Relaxed crystal structures

BaRhPdBi2 (P21/m), relaxed in r2SCAN+rVV10:
{"group": "P2_1/m", "cell": {"a": 4.92, "b": 4.872, "c": 10.545, "beta": 91.39}, "sites": [["Ba", "2e", 0.24, 0.25, 0.2451], ["Rh", "2e", 0.2571, 0.25, 0.6184], ["Pd", "2e", 0.8034, 0.25, 0.0012], ["Bi", "2e", 0.2861, 0.25, 0.8748], ["Bi", "2e", 0.7516, 0.25, 0.5006]]}

RhPdBi2 (P-3m1), relaxed in r2SCAN+rVV10:
{"group": "P-3m1", "cell": {"a": 4.2, "c": 5.635}, "sites": [["Rh", "1a", 0, 0, 0], ["Pd", "1b", 0, 0, 0.5], ["Bi", "2d", "1/3", "2/3", 0.2388]]}

PdBi2 (Pa-3), relaxed in r2SCAN+rVV10:
{"group": "Pa-3", "cell": {"a": 6.736}, "sites": [["Pd", "4a", 0, 0, 0], ["Bi", "8c", 0.369, 0.369, 0.369]]}

RhPd3Bi8 (R-3), relaxed in r2SCAN+rVV10:
{"group": "R-3", "cell": {"a": 9.448, "c": 11.725}, "sites": [["Rh", "3a", 0, 0, 0], ["Pd", "9e", 0.5, 0, 0], ["Bi", "6c", 0, 0, 0.3701], ["Bi", "18f", 0.2481, 0.0077, 0.8768]]}

Pd2Bi3 (P63/mmc), relaxed in r2SCAN:
{"group": "P6_3/mmc", "cell": {"a": 4.618, "c": 13.432}, "sites": [["Pd", "4f", "1/3", "2/3", 0.1454], ["Bi", "2b", 0, 0, 0.25], ["Bi", "4f", "1/3", "2/3", 0.9238]]}

Pd3Bi4 (C2/m), relaxed in r2SCAN:
{"group": "C2/m", "cell": {"a": 13.345, "b": 4.398, "c": 5.897, "beta": 106.66}, "sites": [["Pd", "2a", 0, 0, 0], ["Pd", "4i", 0.2239, 0, 0.3249], ["Bi", "4i", 0.4266, 0, 0.6876], ["Bi", "4i", 0.1721, 0, 0.8148]]}

Pd7Bi8 (P-3m1), relaxed in r2SCAN+rVV10:
{"group": "P-3m1", "cell": {"a": 8.399, "c": 5.702}, "sites": [["Pd", "1a", 0, 0, 0], ["Pd", "3e", 0.5, 0, 0], ["Pd", "3f", 0.5, 0, 0.5], ["Bi", "6i", 0.1628, 0.8372, 0.2553], ["Bi", "2d", "1/3", "2/3", 0.7607]]}

PdBi2 (Pnnm), relaxed in r2SCAN:
{"group": "Pnnm", "cell": {"a": 5.655, "b": 6.894, "c": 4.113}, "sites": [["Pd", "2a", 0, 0, 0], ["Bi", "4g", 0.2132, 0.3602, 0]]}

RhPdBi6 (Pmmn), relaxed in r2SCAN:
{"group": "Pmmn", "origin": 1, "cell": {"a": 9.788, "b": 9.794, "c": 9.799}, "sites": [["Rh", "4c", 0.25, 0.25, 0], ["Pd", "4d", 0.25, 0.25, 0.5], ["Bi", "4e", 0, 0.1571, 0.0811], ["Bi", "4e", 0, 0.1577, 0.4045], ["Bi", "4f", 0.3367, 0, 0.9104], ["Bi", "4f", 0.3397, 0, 0.5954], ["Bi", "8g", 0.1577, 0.3382, 0.7532]]}

BaPd8Bi24 (Pm-3), relaxed in r2SCAN+rVV10:
{"group": "Pm-3", "cell": {"a": 9.877}, "sites": [["Ba", "1a", 0, 0, 0], ["Pd", "8i", 0.249, 0.249, 0.249], ["Bi", "12j", 0, 0.1602, 0.342], ["Bi", "12k", 0.5, 0.6578, 0.8404]]}

BaRhPd7Bi24 (R3), relaxed in r2SCAN+rVV10:
{"group": "R3", "cell": {"a": 13.924, "c": 17.105}, "sites": [["Ba", "3a", 0, 0, -0.0016], ["Rh", "3a", 0, 0, 0.2491], ["Pd", "3a", 0, 0, 0.751], ["Pd", "9b", 0.6679, 0.8339, 0.0834], ["Pd", "9b", 0.3317, 0.1656, 0.917], ["Bi", "9b", 0.8358, 0.8286, 0.1676], ["Bi", "9b", 0.1674, 0.1751, 0.8325], ["Bi", "9b", 0.0617, 0.2829, 0.9394], ["Bi", "9b", 0.9397, 0.719, 0.0606], ["Bi", "9b", 0.1623, 0.1703, 0.3346], ["Bi", "9b", 0.8343, 0.8254, 0.6657], ["Bi", "9b", 0.2717, 0.385, 0.2282], ["Bi", "9b", 0.7274, 0.613, 0.7725]]}
